Relaxed structures: Pm-3m BaZrO3(100) on I4/mmm Ba2ZnN2(001)

1 cell of BaZrO3(100) on 1 of Ba2ZnN2(001), with [001] along [010]; the film is strained by −1.2% and −1.2% in the plane and +0.8% along its normal. The learned potential PET-MAD placed the film on the substrate, for up to three pairs of terminations. DFT then relaxed up to 6 Å on each side of the interface, with the rest of the substrate held and the rest of the film rigid, and the same atoms of each slab alone.

The interface (13 Ba, 8 N, 15 O, 4 Zn and 5 Zr atoms), relaxed in r2SCAN+rVV10:
45
Lattice="4.1458 0 0 0 4.1458 0 0 0 57.6" pbc="T T F"
Ba 0.011 4.144 6.577
N 2.083 2.071 6.964
Zn 2.076 2.073 8.77
N 2.069 2.079 10.587
Ba 4.143 4.145 10.728
Ba 2.073 2.073 13.162
N 0 0 13.344
Zn 0 0 15.168
N 0 0 16.992
Ba 2.073 2.073 17.174
Ba 0 0 19.619
N 2.073 2.073 19.801
Zn 2.073 2.073 21.625
N 2.073 2.073 23.449
Ba 0 0 23.631
Ba 2.077 2.072 26.07
N 4.144 0.004 26.235
Zn 0.011 0.001 28.042
N 0.024 4.145 29.844
Ba 2.095 2.072 30.169
Zr 0.024 4.145 32.026
O 2.098 0.001 32.086
O 0.028 2.073 32.086
O 0.026 0 34.168
Ba 2.093 2.072 34.204
Zr 0.024 0 36.274
O 0.026 2.072 36.279
O 2.098 4.143 36.278
O 0.025 0 38.387
Ba 2.098 2.073 38.387
Zr 0.025 0 40.501
O 2.098 0 40.501
O 0.025 2.073 40.501
O 0.025 0 42.615
Ba 2.098 2.073 42.615
Zr 0.025 0 44.729
O 2.098 0 44.729
O 0.025 2.073 44.729
O 0.025 0 46.83
Ba 2.098 2.072 46.811
O 0.02 2.071 48.967
Zr 0.024 4.145 48.989
O 2.095 4.139 48.967
Ba 2.103 2.075 50.914
O 0.017 4.141 51.044

The strained slab of Pm-3m BaZrO3(100) alone (5 Ba, 15 O and 5 Zr atoms), relaxed in r2SCAN+rVV10:
25
Lattice="4.1458 0 0 0 4.1458 0 0 0 32" pbc="T T F"
O 0.031 2.073 6.547
O 2.103 4.144 6.546
Zr 0.027 0.001 6.581
Ba 2.101 2.075 8.512
O 0.029 0.001 8.579
Zr 0.027 0.003 10.708
O 2.101 0 10.699
O 0.029 2.075 10.701
O 0.028 0.003 12.798
Ba 2.101 2.076 12.798
Zr 0.028 0.003 14.912
O 2.101 0.003 14.912
O 0.028 2.076 14.912
O 0.028 0.003 17.026
Ba 2.101 2.076 17.026
Zr 0.028 0.003 19.14
O 2.101 0.003 19.14
O 0.028 2.076 19.14
O 0.028 0.003 21.241
Ba 2.101 2.075 21.222
Zr 0.027 0.002 23.4
O 0.023 2.073 23.377
O 2.098 4.141 23.377
Ba 2.106 2.078 25.325
O 0.02 4.144 25.454

The interface (13 Ba, 8 N, 15 O, 4 Zn and 5 Zr atoms), relaxed in r2SCAN+rVV10:
45
Lattice="4.1458 0 0 0 4.1458 0 0 0 60.48" pbc="T T F"
Ba 0.011 4.144 7.814
N 2.083 2.071 8.201
Zn 2.076 2.073 10.007
N 2.069 2.079 11.824
Ba 4.143 4.145 11.965
Ba 2.073 2.073 14.399
N 0 0 14.58
Zn 0 0 16.404
N 0 0 18.229
Ba 2.073 2.073 18.41
Ba 0 0 20.856
N 2.073 2.073 21.037
Zn 2.073 2.073 22.862
N 2.073 2.073 24.686
Ba 0 0 24.867
Ba 2.068 2.075 27.304
N 0 0.002 27.494
Zn 4.128 0.006 29.312
N 4.111 0.008 31.13
Ba 2.041 2.083 31.247
O 2.035 2.083 33.772
Ba 4.109 0.008 33.881
O 2.034 0.009 35.893
Zr 2.036 2.082 35.875
O 4.108 2.083 35.893
Ba 4.107 0.009 38.014
O 2.034 2.082 38.002
O 2.034 0.009 40.111
Zr 2.034 2.082 40.111
O 4.107 2.082 40.111
Ba 4.107 0.009 42.225
O 2.034 2.082 42.225
O 2.034 0.009 44.339
Zr 2.034 2.082 44.339
O 4.107 2.082 44.339
Ba 4.107 0.009 46.453
O 2.034 2.082 46.453
O 2.039 0.009 48.55
Zr 2.032 2.081 48.543
O 4.108 2.081 48.552
Ba 4.105 0.008 50.739
O 2.036 2.08 50.673
O 2.039 0.006 52.703
Zr 2.031 2.08 52.671
O 4.11 2.078 52.706

The strained slab of Pm-3m BaZrO3(100) alone (5 Ba, 15 O and 5 Zr atoms), relaxed in r2SCAN+rVV10:
25
Lattice="4.1458 0 0 0 4.1458 0 0 0 32" pbc="T T F"
O 2.025 2.081 6.544
Ba 4.109 0.02 6.672
O 2.03 0.013 8.628
Zr 2.03 2.088 8.601
O 4.103 2.083 8.628
Ba 4.101 0.017 10.78
O 2.028 2.084 10.757
O 2.028 0.013 12.861
Zr 2.028 2.086 12.861
O 4.101 2.086 12.861
Ba 4.101 0.013 14.975
O 2.028 2.086 14.975
O 2.028 0.013 17.089
Zr 2.028 2.086 17.089
O 4.101 2.086 17.089
Ba 4.101 0.013 19.203
O 2.028 2.086 19.203
O 2.032 0.013 21.299
Zr 2.026 2.085 21.293
O 4.102 2.085 21.302
O 2.03 2.084 23.423
Ba 4.098 0.012 23.489
Zr 2.025 2.084 25.421
O 2.033 0.01 25.453
O 4.104 2.082 25.456
